Relaxed surfaces of CdMg2S3 (Cmc21)

Miller indices refer to the conventional cell with roughly a = 12.1 Å, b = 7.0 Å, c = 6.6 Å. A slab's termination, or an adsorbate's site, needn't be the most stable one. Unless it was free, the lattice is the bulk crystal's, which may come from another functional.

A (110) slab (4 Cd, 8 Mg and 12 S atoms), relaxed in r2SCAN+rVV10:
24
Lattice="6.5446 0 0 0 7.011 0 0 0 24.5089" pbc="T T F"
S 3.99 2.248 7.099
S 0.82 4.861 7.066
Cd 6.324 2.724 7.645
Mg 3.078 4.381 7.553
Mg 3.332 1.14 9.133
Mg 0.064 5.892 9.111
S 4.146 5.838 9.16
S 0.878 1.173 9.303
S 0.781 4.658 11.134
S 4.157 2.244 11.187
Mg 0.061 2.325 11.299
Cd 3.335 4.654 11.275
Mg 3.333 1.178 13.21
Cd 0.063 5.86 13.234
S 0.885 1.258 13.322
S 4.053 5.856 13.375
S 4.15 2.329 15.206
S 0.873 4.676 15.349
Mg 0.059 2.363 15.375
Mg 3.336 4.621 15.398
Cd 3.051 0.779 16.864
Mg 6.35 6.133 16.956
S 0.718 1.255 17.409
S 4.092 5.653 17.443

A (100) slab (4 Cd, 8 Mg and 12 S atoms), relaxed in r2SCAN+rVV10 with the first 8 atoms held:
24
Lattice="6.5446 0 0 0 7.0137 0 0 0 24.4805" pbc="T T F"
Mg 3.273 2.344 11.22
S 0.831 2.378 11.173
S 4.103 4.635 11.173
Mg 0.001 4.669 11.22
Cd 0.003 1.195 13.261
S 4.001 1.236 13.261
S 0.729 5.778 13.261
Cd 3.276 5.819 13.261
S 0.672 2.143 7.061
S 3.944 4.87 7.061
Cd 2.996 2.678 7.595
Cd 6.268 4.335 7.595
Mg 0.024 1.151 9.171
Mg 3.296 5.862 9.171
S 4.109 1.155 9.268
S 0.837 5.859 9.268
Mg 3.313 2.342 15.362
S 0.847 2.359 15.353
Mg 0.04 4.672 15.362
S 4.12 4.655 15.353
Mg 6.352 0.868 16.939
Mg 3.08 6.146 16.939
S 4.064 1.231 17.363
S 0.791 5.782 17.363

A (010) slab (6 Cd, 12 Mg and 18 S atoms), relaxed in r2SCAN+rVV10:
36
Lattice="6.5446 0 0 0 12.1419 0 0 0 22.6437" pbc="T T F"
S 4.065 3.975 7.019
S 4.065 8.167 7.019
S 3.942 0 7.101
Mg 6.289 4.038 7.698
Mg 6.289 8.104 7.698
Cd 6.229 0 7.833
Mg 3.346 2.034 8.245
Cd 3.397 6.071 8.198
Mg 3.346 10.108 8.245
S 0.805 6.071 8.395
S 0.883 2.085 8.509
S 0.883 10.057 8.509
S 4.19 2.082 10.601
S 4.19 10.06 10.601
S 4.085 6.071 10.722
Mg 0.087 2.046 10.845
Mg 0.087 10.096 10.845
Cd 0.088 6.071 10.871
Cd 3.36 0 11.772
Mg 3.359 4.025 11.798
Mg 3.359 8.117 11.798
S 0.813 0 11.922
S 0.918 3.989 12.043
S 0.918 8.153 12.043
S 4.155 3.986 14.135
S 4.155 8.156 14.135
S 4.077 0 14.249
Cd 0.125 0 14.446
Mg 0.074 4.037 14.399
Mg 0.074 8.105 14.399
Cd 2.956 6.071 14.811
Mg 3.016 2.033 14.945
Mg 3.016 10.109 14.945
S 0.669 6.071 15.543
S 0.793 2.096 15.625
S 0.793 10.046 15.625

A (310) slab (6 Cd, 12 Mg and 18 S atoms), relaxed in r2SCAN+rVV10:
36
Lattice="6.5446 0 0 0 12.1466 0 0 0 22.6299" pbc="T T F"
S 0.791 0.063 7.013
S 0.676 8.036 6.993
S 0.792 4.053 7.123
Mg 3.015 0.016 7.69
Mg 3.033 4.035 7.726
Cd 2.949 8.071 7.781
Mg 0.083 2.031 8.209
Mg 0.079 6.053 8.24
Cd 0.106 10.141 8.223
S 4.149 2.015 8.384
S 4.16 6.008 8.501
S 4.077 10.173 8.501
S 0.815 1.967 10.601
S 0.92 6.141 10.596
S 0.911 10.121 10.714
Cd 3.36 1.995 10.848
Mg 3.361 6.086 10.835
Mg 3.357 10.116 10.856
Cd 0.088 4.074 11.782
Mg 0.085 8.099 11.774
Mg 0.089 12.129 11.795
S 4.183 8.094 11.916
S 4.087 4.102 12.029
S 4.192 12.075 12.034
S 0.888 0.061 14.129
S 0.805 8.042 14.129
S 0.877 4.054 14.246
Mg 3.351 0.015 14.39
Mg 3.355 4.038 14.421
Cd 3.379 8.074 14.407
Cd 6.221 10.144 14.849
Mg 6.305 2.034 14.904
Mg 6.287 6.053 14.94
S 4.064 2.016 15.507
S 4.063 6.006 15.617
S 3.948 10.179 15.637

A (100) slab (4 Cd, 8 Mg and 12 S atoms), relaxed in r2SCAN+rVV10:
24
Lattice="6.5446 0 0 0 7.0137 0 0 0 24.6263" pbc="T T F"
S 0.81 2.272 7.048
S 4.082 4.742 7.048
Mg 3.076 2.667 7.578
Mg 6.348 4.347 7.578
Cd 0.076 1.182 9.179
Cd 3.348 5.832 9.179
S 4.05 1.263 9.281
S 0.778 5.751 9.281
S 0.874 2.359 11.323
S 4.146 4.654 11.323
Mg 3.326 2.349 11.353
Mg 0.054 4.665 11.353
S 4.146 1.147 13.303
Mg 0.054 1.158 13.273
S 0.874 5.866 13.303
Mg 3.326 5.856 13.273
S 0.778 2.244 15.345
S 4.05 4.77 15.345
Cd 3.348 2.325 15.447
Cd 0.076 4.689 15.447
Mg 6.348 0.84 17.048
Mg 3.076 6.174 17.048
S 4.082 1.235 17.578
S 0.81 5.779 17.578

A (110) slab (6 Cd, 12 Mg and 18 S atoms), relaxed in r2SCAN+rVV10 with the first 12 atoms held:
36
Lattice="6.5446 0 0 0 7.011 0 0 0 30.5822" pbc="T T F"
S 0.831 1.243 13.27
Mg 3.273 1.186 13.263
Cd 0.003 5.854 13.289
S 4.001 5.875 13.325
S 4.103 2.372 15.224
Mg 0.001 2.349 15.277
Mg 3.273 4.662 15.306
S 0.831 4.639 15.358
S 0.729 1.136 17.258
Cd 3.276 1.157 17.293
Mg 0.001 5.825 17.319
S 4.103 5.768 17.312
S 3.912 2.252 7.107
S 0.747 4.865 7.066
Mg 3.009 4.394 7.535
Cd 6.253 2.722 7.625
Mg 3.263 1.146 9.148
S 4.076 5.844 9.146
Mg 6.54 5.889 9.119
S 0.807 1.175 9.283
S 4.082 2.243 11.21
Cd 3.257 4.647 11.242
S 0.703 4.667 11.153
Mg 6.532 2.332 11.27
Cd 6.529 2.364 19.34
Mg 3.259 4.679 19.313
S 3.975 2.344 19.429
S 0.809 4.768 19.372
S 4.079 5.836 21.299
S 0.804 1.167 21.436
Mg 6.535 5.865 21.435
Mg 3.267 1.122 21.464
Mg 6.282 2.617 23.047
Cd 2.981 4.289 22.957
S 4.019 2.146 23.516
S 0.64 4.759 23.475

A (100) slab (6 Cd, 12 Mg and 18 S atoms), relaxed in r2SCAN+rVV10 with the first 12 atoms held:
36
Lattice="6.5446 0 0 0 7.0137 0 0 0 30.5515" pbc="T T F"
Cd 0.003 1.195 13.261
S 4.001 1.236 13.261
S 0.729 5.778 13.261
Cd 3.276 5.819 13.261
Mg 3.273 2.344 15.302
S 0.831 2.378 15.349
S 4.103 4.635 15.349
Mg 0.001 4.669 15.302
S 4.103 1.128 17.244
S 0.831 5.885 17.244
Mg 0.001 1.163 17.291
Mg 3.273 5.851 17.291
S 0.623 2.138 7.045
S 3.895 4.875 7.045
Cd 2.936 2.693 7.602
Cd 6.209 4.321 7.602
Mg 6.517 1.13 9.145
Mg 3.245 5.883 9.145
S 4.061 1.171 9.27
S 0.789 5.843 9.27
S 0.797 2.354 11.138
S 4.07 4.66 11.138
Mg 3.248 2.356 11.242
Mg 6.52 4.657 11.242
Cd 3.259 2.326 19.305
Cd 6.531 4.688 19.305
S 0.709 2.25 19.358
S 3.981 4.763 19.358
S 4.084 1.163 21.417
S 0.811 5.851 21.417
Mg 0.004 1.148 21.456
Mg 3.276 5.865 21.456
Mg 3.04 2.648 23.007
Mg 6.312 4.365 23.007
S 0.756 2.271 23.448
S 4.028 4.743 23.448

A (010) slab (10 Cd, 20 Mg and 30 S atoms), relaxed in r2SCAN+rVV10 with the first 24 atoms held:
60
Lattice="6.5446 0 0 0 12.1419 0 0 0 29.6575" pbc="T T F"
S 0.729 0 11.839
Cd 3.276 0 11.881
S 0.831 3.983 11.947
Mg 3.273 4.03 11.913
Mg 3.273 8.112 11.913
S 0.831 8.159 11.947
Mg 0.001 4.03 14.238
S 4.103 3.983 14.204
Mg 0.001 8.112 14.238
S 4.103 8.159 14.204
Cd 0.003 0 14.27
S 4.001 0 14.311
S 0.729 6.071 15.346
Mg 3.273 2.041 15.42
Cd 3.276 6.071 15.388
Mg 3.273 10.101 15.42
S 0.831 2.088 15.454
S 0.831 10.054 15.454
Mg 0.001 2.041 17.745
S 4.103 2.088 17.711
Mg 0.001 10.101 17.745
S 4.103 10.054 17.711
Cd 0.003 6.071 17.777
S 4.001 6.071 17.818
S 3.812 0 7.142
S 3.946 3.977 7.055
S 3.946 8.165 7.055
Mg 6.189 4.04 7.657
Mg 6.189 8.102 7.657
Cd 6.121 0 7.787
Mg 3.246 2.038 8.299
Cd 3.305 6.071 8.256
Mg 3.246 10.104 8.299
S 0.7 6.071 8.353
S 0.772 2.082 8.462
S 0.772 10.06 8.462
S 4.07 2.085 10.661
S 4.07 10.057 10.661
Mg 6.507 2.045 10.781
S 3.968 6.071 10.779
Cd 6.504 6.071 10.81
Mg 6.507 10.097 10.781
Cd 3.232 0 18.847
S 0.695 0 18.879
Mg 3.235 4.026 18.877
Mg 3.235 8.116 18.877
S 0.797 3.986 18.996
S 0.797 8.156 18.996
S 4.044 3.989 21.196
S 4.044 8.153 21.196
S 3.973 0 21.305
Cd 0.032 0 21.402
Mg 6.518 4.033 21.358
Mg 6.518 8.109 21.358
Cd 2.849 6.071 21.871
Mg 2.916 2.031 22
Mg 2.916 10.111 22
S 0.54 6.071 22.515
S 0.673 2.094 22.602
S 0.673 10.048 22.602

A (310) slab (10 Cd, 20 Mg and 30 S atoms), relaxed in r2SCAN+rVV10 with the first 24 atoms held:
60
Lattice="6.5446 0 0 0 12.1466 0 0 0 29.641" pbc="T T F"
S 4.103 8.093 11.824
Cd 0.003 4.069 11.912
S 4.001 4.105 11.933
Mg 0.001 8.099 11.881
Mg 0.001 12.13 11.911
S 4.103 12.077 11.934
Mg 3.273 0.013 14.224
S 0.831 0.066 14.201
S 0.729 8.039 14.203
Cd 3.276 8.074 14.223
Mg 3.273 4.044 14.255
S 0.831 4.051 14.312
S 4.103 2.021 15.329
Mg 0.001 2.027 15.386
S 4.103 6.006 15.44
Mg 0.001 6.058 15.417
Cd 0.003 10.144 15.418
S 4.001 10.18 15.438
S 0.729 1.967 17.708
Cd 3.276 2.003 17.729
S 0.831 6.141 17.707
Mg 3.273 6.088 17.73
S 0.831 10.126 17.817
Mg 3.273 10.119 17.76
S 0.546 8.038 7.033
S 0.673 0.062 7.054
S 0.674 4.052 7.164
Mg 2.918 0.015 7.646
Mg 2.933 4.035 7.681
Cd 2.843 8.072 7.735
S 4.046 2.016 8.335
Mg 6.531 2.029 8.267
Mg 6.524 6.054 8.297
Cd 0.016 10.142 8.289
S 4.049 6.01 8.452
S 3.971 10.17 8.452
S 0.69 1.966 10.665
S 0.798 6.138 10.659
Cd 3.227 1.997 10.774
Mg 3.236 6.086 10.768
S 0.801 10.122 10.777
Mg 3.239 10.118 10.791
Mg 6.511 8.101 18.849
Cd 6.5 4.074 18.867
S 4.074 8.096 18.864
Mg 6.508 12.133 18.873
S 3.963 4.106 18.976
S 4.07 12.081 18.982
S 0.777 0.061 21.189
S 0.699 8.048 21.188
Mg 3.251 0.018 21.344
S 0.773 4.056 21.306
Mg 3.259 4.043 21.374
Cd 3.288 8.076 21.352
Cd 6.116 10.146 21.906
Mg 6.205 2.037 21.96
Mg 6.191 6.057 21.995
S 3.946 2.019 22.477
S 3.945 6.01 22.587
S 3.818 10.181 22.608
